Relaxed surfaces of Zr13N8Hg6 (P-3m1)

Miller indices refer to the conventional cell with roughly a = 3.3 Å, c = 46.4 Å. A slab's termination, or an adsorbate's site, needn't be the most stable one. Unless it was free, the lattice is the bulk crystal's, which may come from another functional.

A (0001) slab (6 Hg, 8 N and 13 Zr atoms), relaxed in r2SCAN:
27
Lattice="3.3038 0 0 -1.6519 2.8612 0 0 0 58.9935" pbc="T T F"
Hg 1.652 0.954 7.474
Zr 0 0 9.828
N 0 1.907 11.059
Zr 1.652 0.954 12.277
Hg 0 0 14.693
Zr 0 1.907 17.107
N 1.652 0.954 18.326
Zr 0 0 19.538
Hg 0 1.907 21.948
Zr 1.652 0.954 24.363
N 0 0 25.571
Zr 0 1.907 26.868
N 1.652 0.954 28.209
Zr 0 0 29.497
N 0 1.907 30.784
Zr 1.652 0.954 32.125
N 0 0 33.423
Zr 0 1.907 34.631
Hg 1.652 0.954 37.045
Zr 0 0 39.455
N 0 1.907 40.668
Zr 1.652 0.954 41.886
Hg 0 0 44.301
Zr 0 1.907 46.717
N 1.652 0.954 47.934
Zr 0 0 49.166
Hg 0 1.907 51.52
